Relaxed point defects in In2AlSb3 (I-4m2)

Each is one defect in a periodic cell, named by the atoms that it adds and removes. Nearby atoms may have rearranged, and its site needn't be the most stable one. Unless it was free, the lattice is the bulk crystal's, which may come from another functional.

One interstitial Fe atom (Al9FeIn18Sb27, charge +2, atomic moments summing to 3.6 μB), relaxed in r2SCAN+rVV10:
55
Lattice="13.5564 0 0 0 13.5564 0 6.7782 6.7782 9.607" pbc="T T T"
Sb 2.299 4.498 1.435
Sb 6.802 4.502 1.437
Sb 11.329 4.473 1.418
Sb 2.295 9.024 1.44
Sb 6.808 9.036 1.436
Sb 2.3 13.525 1.445
Sb 11.34 13.515 1.447
Sb 11.357 8.985 1.502
Sb 6.79 13.524 1.454
In 2.259 2.24 3.093
In 6.743 2.246 3.095
In 2.249 6.747 3.096
In 6.745 6.758 3.09
In 2.244 11.267 3.116
In 6.731 11.269 3.129
In 11.256 2.274 3.189
In 11.25 6.611 3.229
In 11.275 11.253 3.247
Sb 4.502 6.811 4.768
Sb 8.964 6.807 4.807
Sb 13.573 6.804 4.785
Sb 4.489 11.278 4.786
Sb 8.974 11.295 4.805
Sb 13.58 11.295 4.811
Sb 4.504 15.767 4.773
Sb 8.976 15.767 4.786
Sb 13.574 15.751 4.765
In 13.383 4.483 6.342
In 18.014 4.507 6.338
In 18.034 13.52 6.445
In 9.04 18.045 6.385
In 9.013 9.048 6.481
In 13.517 9.035 6.475
In 18.036 9.035 6.458
In 9.009 13.536 6.479
In 13.527 13.537 6.487
Sb 6.738 9.093 8.128
Sb 11.269 9.089 8.139
Sb 15.792 9.085 8.134
Sb 6.73 13.58 8.122
Sb 11.269 13.594 8.137
Sb 15.805 13.603 8.141
Sb 6.728 18.13 8.132
Sb 15.746 18.149 8.084
Sb 11.242 18.122 8.152
Al 11.327 6.838 9.584
Al 15.805 6.845 9.601
Al 6.843 6.858 9.592
Al 6.825 11.34 9.598
Al 11.33 11.343 9.59
Al 15.832 11.342 9.598
Al 6.829 15.815 9.586
Al 11.328 15.847 9.58
Al 15.843 15.854 9.595
Fe 17.981 17.988 9.586

One interstitial Fe atom (Al9FeIn18Sb27, charge +4, atomic moments summing to 3.6 μB), relaxed in r2SCAN+rVV10:
55
Lattice="13.5564 0 0 0 13.5564 0 6.7782 6.7782 9.607" pbc="T T T"
Sb 2.288 4.504 1.439
Sb 6.794 4.513 1.437
Sb 11.318 4.498 1.429
Sb 2.299 13.523 1.444
Sb 6.791 13.527 1.448
Sb 2.293 9.036 1.451
Sb 6.783 9.036 1.461
Sb 11.316 9.004 1.474
Sb 11.328 13.547 1.461
In 2.269 2.233 3.083
In 6.746 2.241 3.078
In 2.24 6.742 3.092
In 6.723 6.742 3.102
In 2.252 11.264 3.125
In 6.736 11.269 3.127
In 11.271 2.315 3.223
In 11.25 6.626 3.247
In 11.273 11.25 3.25
Sb 4.493 6.824 4.773
Sb 8.958 6.849 4.806
Sb 13.588 6.821 4.79
Sb 4.51 11.297 4.786
Sb 8.982 11.316 4.809
Sb 13.594 11.287 4.805
Sb 13.61 15.748 4.77
Sb 4.525 15.771 4.761
Sb 8.977 15.772 4.787
In 13.396 4.482 6.329
In 18.016 4.501 6.328
In 9.083 4.509 6.354
In 18.035 9.041 6.449
In 18.034 13.525 6.442
In 13.514 9.032 6.487
In 9.008 9.064 6.492
In 9.004 13.538 6.493
In 13.509 13.515 6.477
Sb 6.738 9.092 8.128
Sb 11.278 9.079 8.139
Sb 15.808 9.086 8.127
Sb 6.734 13.579 8.125
Sb 11.277 13.583 8.136
Sb 15.805 13.577 8.116
Sb 6.758 18.117 8.114
Sb 11.268 18.107 8.147
Sb 15.77 18.111 8.103
Al 6.827 6.842 9.589
Al 11.314 6.814 9.577
Al 15.791 6.839 9.585
Al 6.802 11.326 9.605
Al 11.307 11.321 9.592
Al 15.811 11.327 9.598
Al 6.822 15.801 9.598
Al 11.31 15.822 9.583
Al 15.78 15.796 9.592
Fe 18.035 18.044 9.593

One interstitial Fe atom (Al9FeIn18Sb27, atomic moments summing to 2.1 μB), loosely relaxed in r2SCAN+rVV10:
55
Lattice="13.5564 0 0 0 13.5564 0 6.7782 6.7782 9.607" pbc="T T T"
Al 0.028 4.646 0.018
Al 9.087 4.626 0.007
Al 4.557 9.092 0.009
Al 9.261 9.087 0.083
Al 13.403 9.134 0.077
Fe 11.36 10.598 0.437
Sb 11.34 13.354 1.217
Sb 6.818 4.531 1.445
Sb 2.221 9.106 1.376
Sb 6.891 9.082 1.384
Sb 2.286 13.597 1.412
Sb 6.839 13.576 1.414
Sb 11.335 4.321 1.48
Sb 2.293 4.537 1.454
Sb 11.333 8.458 1.716
In 2.161 6.851 3.046
In 2.255 2.268 3.133
In 6.778 2.258 3.117
In 6.818 6.825 3.065
In 11.301 11.052 3.074
In 2.239 11.329 3.093
In 6.792 11.306 3.099
In 11.287 15.522 3.11
In 11.269 6.225 3.562
Sb 4.488 6.987 4.62
Sb 9.065 11.316 4.747
Sb 13.534 11.302 4.749
Sb 4.518 11.42 4.738
Sb 9.031 15.794 4.792
Sb 13.555 15.774 4.792
Sb 4.524 15.875 4.78
Sb 8.9 6.692 4.962
Sb 13.657 6.665 4.956
In 4.477 4.713 6.215
In 9.038 9.079 6.432
In 13.495 9.059 6.418
In 18.037 9.156 6.4
In 8.991 13.542 6.465
In 13.549 13.528 6.466
In 18.059 13.625 6.477
In 8.889 17.938 6.619
In 13.64 17.923 6.616
Sb 11.274 9.11 8.139
Sb 6.752 9.241 8.07
Sb 15.774 9.214 8.068
Sb 11.275 13.622 8.129
Sb 6.749 13.676 8.17
Sb 15.807 13.662 8.156
Sb 11.274 18.119 8.161
Sb 16.007 18.174 8.187
Sb 6.503 18.252 8.179
Al 6.859 7.003 9.502
Al 15.823 6.961 9.496
Al 11.342 6.846 9.591
Al 11.331 11.378 9.594

One interstitial Fe atom (Al9FeIn18Sb27, charge -2, atomic moments summing to 2.1 μB), relaxed in r2SCAN+rVV10:
55
Lattice="13.5564 0 0 0 13.5564 0 6.7782 6.7782 9.607" pbc="T T T"
Al 0.041 0.02 0
Al 4.515 0.018 0.011
Al 9.105 0.028 0.013
Al 9.123 4.62 0.049
Al 4.574 4.641 0.064
Al 9.188 9.155 0.634
Sb 6.495 8.712 0.866
Sb 11.739 9.001 1.409
Sb 6.787 13.484 1.412
Sb 2.308 4.511 1.523
Sb 6.84 4.469 1.501
Sb 11.395 4.501 1.498
Sb 11.365 13.514 1.495
Sb 2.272 13.558 1.512
Sb 2.247 9.045 1.562
In 6.62 11.035 2.772
Fe 8.151 8.957 2.876
In 6.565 6.794 3.026
In 11.514 6.797 3.132
In 6.738 15.72 3.138
In 15.816 6.76 3.224
In 11.509 11.209 3.15
In 15.835 11.315 3.243
In 11.278 15.785 3.174
In 15.787 15.805 3.234
Sb 9.104 7.111 4.529
Sb 9.077 10.864 4.487
Sb 4.624 11.366 4.784
Sb 8.99 15.753 4.799
Sb 4.508 6.734 4.905
Sb 4.513 15.793 4.876
Sb 13.525 15.824 4.905
Sb 13.622 6.756 4.972
Sb 13.635 11.402 4.975
In 8.902 4.717 6.098
In 8.998 13.223 6.114
In 4.563 9.092 6.434
In 9.169 9.033 6.602
In 13.615 9.08 6.554
In 18.008 13.535 6.586
In 17.985 18.02 6.607
In 13.596 13.647 6.71
In 13.548 18.034 6.657
Sb 6.881 13.538 8.038
Sb 11.105 13.55 8.044
Sb 11.063 18.212 7.992
Sb 6.843 18.134 8.069
Sb 6.815 9.068 8.151
Sb 15.904 9.111 8.208
Sb 11.381 9.108 8.288
Sb 15.862 13.763 8.397
Sb 15.791 17.996 8.374
Al 10.944 15.921 9.398
Al 7.033 15.838 9.455
Al 6.858 11.346 9.604

One interstitial Fe atom (Al9FeIn18Sb27, charge -4, atomic moments summing to 2.2 μB), loosely relaxed in r2SCAN+rVV10:
55
Lattice="13.5564 0 0 0 13.5564 0 6.7782 6.7782 9.607" pbc="T T T"
Al 4.661 4.483 0.096
Al 9.107 4.466 0.074
Al 4.64 13.535 0.122
Al 9.09 13.51 0.091
Al 13.592 13.496 0.081
Al 9.106 8.903 0.504
Sb 6.601 10.198 0.645
Sb 11.685 8.962 1.338
Sb 11.445 4.415 1.446
Sb 2.347 4.451 1.534
Sb 6.902 4.625 1.61
Sb 2.326 8.927 1.57
Sb 2.321 13.52 1.558
Sb 11.346 13.494 1.596
Sb 6.855 13.71 1.639
In 5.988 7.401 1.978
Fe 7.955 9.267 2.694
In 11.373 6.769 3.066
In 11.338 11.116 3.157
In 15.81 11.232 3.216
In 6.904 2.412 3.327
In 15.859 6.678 3.324
In 6.59 11.454 3.291
In 11.232 15.792 3.274
In 15.826 15.769 3.279
Sb 8.661 7.084 3.766
Sb 4.791 6.675 4.67
Sb 9.06 10.634 4.764
Sb 13.515 6.669 4.909
Sb 13.563 11.271 4.92
Sb 4.558 15.849 4.932
Sb 13.545 15.821 4.944
Sb 4.419 11.294 5.026
Sb 9.075 16.012 5.087
In 9.137 13.263 6.066
In 9.01 5.204 6.208
In 9.197 8.239 6.455
In 4.571 8.838 6.464
In 13.551 8.96 6.562
In 13.565 13.543 6.623
In 18.064 13.609 6.649
In 18.075 18.177 6.587
In 13.509 18.046 6.73
Sb 6.972 13.476 8.037
Sb 6.894 8.913 8.116
Sb 11.177 13.436 8.128
Sb 6.905 18.095 8.101
Sb 15.874 8.987 8.197
Sb 11.053 18.166 8.169
Sb 11.293 8.988 8.26
Sb 15.887 17.972 8.318
Sb 15.813 13.591 8.354
Al 7.061 15.793 9.464
Al 6.927 11.22 9.552
Al 11.207 15.723 9.563

One interstitial Fe atom (Al9FeIn18Sb27, charge -3, atomic moments summing to 2.6 μB), loosely relaxed in r2SCAN+rVV10:
55
Lattice="13.5564 0 0 0 13.5564 0 6.7782 6.7782 9.607" pbc="T T T"
Al 4.447 0.026 0.032
Al 4.551 4.614 0.013
Al 4.637 9.093 0.001
Al 13.52 4.657 0.053
Al 9.144 4.821 0.071
Al 13.562 9.166 0.273
Fe 11.518 10.544 0.412
Sb 11.295 7.914 0.954
Sb 7.02 9.126 1.286
Sb 11.143 13.122 1.313
Sb 6.753 13.571 1.426
Sb 2.269 4.525 1.477
Sb 6.825 4.573 1.468
Sb 2.388 9.08 1.501
Sb 2.167 13.49 1.478
Sb 11.312 4.496 1.613
In 11.194 15.514 2.915
In 11.771 10.537 2.961
In 15.722 2.223 3.133
In 6.752 2.267 3.138
In 2.247 6.812 3.133
In 6.886 6.914 3.055
In 6.946 11.276 3.119
In 2.353 11.281 3.277
In 11.302 6.767 3.458
Sb 9.351 11.168 4.609
Sb 4.571 6.978 4.678
Sb 13.387 15.833 4.705
Sb 4.697 11.422 4.834
Sb 9.024 15.702 4.772
Sb 4.453 15.848 4.769
Sb 13.637 6.892 4.945
Sb 13.637 11.318 4.936
Sb 8.94 6.657 4.969
In 17.907 4.675 6.256
In 13.336 4.531 6.383
In 8.96 9.064 6.444
In 8.976 13.358 6.374
In 18.066 9.139 6.49
In 13.557 13.66 6.457
In 18.098 13.655 6.56
In 8.739 17.869 6.58
In 13.585 9.128 6.653
Sb 15.624 18.368 7.93
Sb 11.257 13.619 8.111
Sb 11.128 18.107 8.139
Sb 11.216 9.091 8.195
Sb 6.75 9.166 8.209
Sb 15.857 9.311 8.25
Sb 6.846 13.701 8.211
Sb 15.779 13.822 8.16
Sb 6.391 18.154 8.182
Al 16.142 16.225 9.439
Al 15.756 6.966 9.511
Al 20.226 6.854 9.595

One interstitial Fe atom (Al9FeIn18Sb27, charge -1, atomic moments summing to 2.4 μB), loosely relaxed in r2SCAN+rVV10:
55
Lattice="13.5564 0 0 0 13.5564 0 6.7782 6.7782 9.607" pbc="T T T"
Al 9.103 4.678 0.037
Al 13.563 4.652 0.039
Al 13.546 9.105 0.139
Fe 11.627 10.594 0.57
Sb 11.311 13.232 1.156
Sb 7.012 9.088 1.321
Sb 2.356 9.081 1.411
Sb 2.255 13.582 1.433
Sb 6.806 13.571 1.407
Sb 11.325 4.294 1.521
Sb 2.286 4.525 1.463
Sb 6.813 4.527 1.456
Sb 11.347 8.328 1.573
In 6.812 6.854 3.046
In 6.732 2.242 3.133
In 2.212 6.829 3.069
In 11.468 10.924 3.13
In 2.267 11.308 3.129
In 6.835 11.279 3.077
In 11.228 15.408 3.051
In 15.773 2.259 3.156
In 11.211 6.295 3.533
Sb 4.509 6.944 4.67
Sb 9.143 11.265 4.699
Sb 4.575 11.43 4.748
Sb 13.583 6.82 4.848
Sb 9.004 15.743 4.786
Sb 13.466 15.784 4.751
Sb 4.484 15.889 4.81
Sb 13.62 11.34 4.867
Sb 8.856 6.648 4.979
In 17.934 4.697 6.321
In 13.4 4.516 6.384
In 9.029 9.056 6.416
In 18.042 9.158 6.399
In 8.992 13.472 6.444
In 13.535 9.089 6.51
In 13.604 13.616 6.526
In 18.054 13.629 6.502
In 8.782 17.881 6.628
Sb 15.657 18.229 7.989
Sb 15.817 9.224 8.13
Sb 6.757 9.256 8.076
Sb 11.28 13.62 8.125
Sb 11.186 18.118 8.13
Sb 11.254 9.101 8.15
Sb 6.777 13.674 8.18
Sb 15.841 13.77 8.232
Sb 6.445 18.243 8.245
Al 15.788 6.91 9.462
Al 6.837 7.017 9.507
Al 11.302 6.827 9.593
Al 11.329 11.377 9.6
Al 11.434 15.882 9.594
Al 16.193 16.147 9.576

One interstitial Fe atom (Al9FeIn18Sb27, charge +1, atomic moments summing to 2.9 μB), relaxed in r2SCAN+rVV10:
55
Lattice="13.5564 0 0 0 13.5564 0 6.7782 6.7782 9.607" pbc="T T T"
Al 0.086 9.035 0.05
Sb 11.326 4.429 1.411
Sb 2.305 4.516 1.445
Sb 6.813 4.515 1.442
Sb 6.885 9.05 1.406
Sb 11.297 13.43 1.396
Sb 2.292 13.545 1.448
Sb 6.796 13.547 1.44
Sb 2.358 9.03 1.465
Sb 11.438 8.902 1.571
In 2.258 2.257 3.112
In 6.741 2.251 3.112
In 2.242 6.76 3.13
In 6.758 6.788 3.084
In 2.284 11.288 3.127
In 6.781 11.277 3.107
In 11.235 15.729 3.112
In 11.204 6.559 3.226
In 11.321 11.207 3.219
Sb 13.533 15.735 4.731
Sb 4.519 6.834 4.768
Sb 8.944 6.77 4.842
Sb 13.531 6.766 4.78
Sb 4.542 11.32 4.784
Sb 9.022 11.289 4.798
Sb 13.61 11.3 4.813
Sb 4.501 15.815 4.795
Sb 8.992 15.779 4.784
In 13.32 18 6.338
In 17.96 4.556 6.379
In 13.527 9.021 6.448
In 18.056 9.067 6.449
In 9.019 9.043 6.475
In 9.016 13.538 6.47
In 13.548 13.546 6.484
In 18.05 13.557 6.463
In 8.935 18.021 6.451
Sb 15.648 18.232 8.015
Sb 6.749 9.092 8.137
Sb 11.283 9.094 8.133
Sb 15.797 9.138 8.112
Sb 6.756 13.601 8.141
Sb 11.283 13.606 8.135
Sb 15.816 13.664 8.157
Sb 6.649 18.098 8.188
Sb 11.192 18.12 8.156
Al 15.794 6.88 9.543
Fe 17.771 17.746 9.548
Al 6.823 6.847 9.597
Al 11.323 6.841 9.584
Al 6.83 11.348 9.6
Al 11.339 11.352 9.591
Al 15.839 11.382 9.584
Al 11.378 15.858 9.592
Al 15.948 15.945 9.581

One interstitial Fe atom (Al9FeIn18Sb27, charge +3, atomic moments summing to 3 μB), relaxed in r2SCAN+rVV10:
55
Lattice="13.5564 0 0 0 13.5564 0 6.7782 6.7782 9.607" pbc="T T T"
Sb 2.291 4.505 1.438
Sb 6.8 4.508 1.44
Sb 11.323 4.48 1.426
Sb 2.293 9.033 1.447
Sb 6.806 9.043 1.442
Sb 2.296 13.534 1.446
Sb 11.338 13.518 1.447
Sb 11.348 8.992 1.504
Sb 6.79 13.531 1.454
In 2.255 2.24 3.095
In 6.743 2.244 3.096
In 2.248 6.747 3.099
In 6.751 6.756 3.092
In 2.246 11.27 3.119
In 6.736 11.271 3.128
In 11.252 2.267 3.187
In 11.253 6.611 3.234
In 11.28 11.249 3.248
Sb 4.514 6.819 4.763
Sb 8.973 6.814 4.811
Sb 13.581 6.816 4.787
Sb 4.501 11.289 4.785
Sb 8.986 11.304 4.805
Sb 13.591 11.306 4.813
Sb 4.51 15.775 4.769
Sb 8.981 15.775 4.788
Sb 13.578 15.763 4.765
In 13.378 4.489 6.34
In 18.013 4.509 6.332
In 18.034 13.523 6.444
In 9.033 18.045 6.391
In 9.012 9.05 6.48
In 13.52 9.04 6.476
In 18.039 9.035 6.451
In 9.009 13.537 6.481
In 13.525 13.542 6.487
Sb 6.745 9.089 8.123
Sb 11.278 9.086 8.135
Sb 15.805 9.08 8.129
Sb 6.737 13.579 8.12
Sb 11.276 13.592 8.137
Sb 15.811 13.593 8.136
Sb 6.727 18.125 8.129
Sb 11.247 18.118 8.15
Sb 15.756 18.136 8.075
Al 6.832 6.846 9.588
Al 11.317 6.827 9.583
Al 15.794 6.828 9.591
Al 6.809 11.329 9.598
Al 11.318 11.332 9.592
Al 15.822 11.326 9.598
Al 6.817 15.804 9.592
Al 11.318 15.837 9.584
Al 15.826 15.836 9.592
Fe 17.978 17.991 9.591
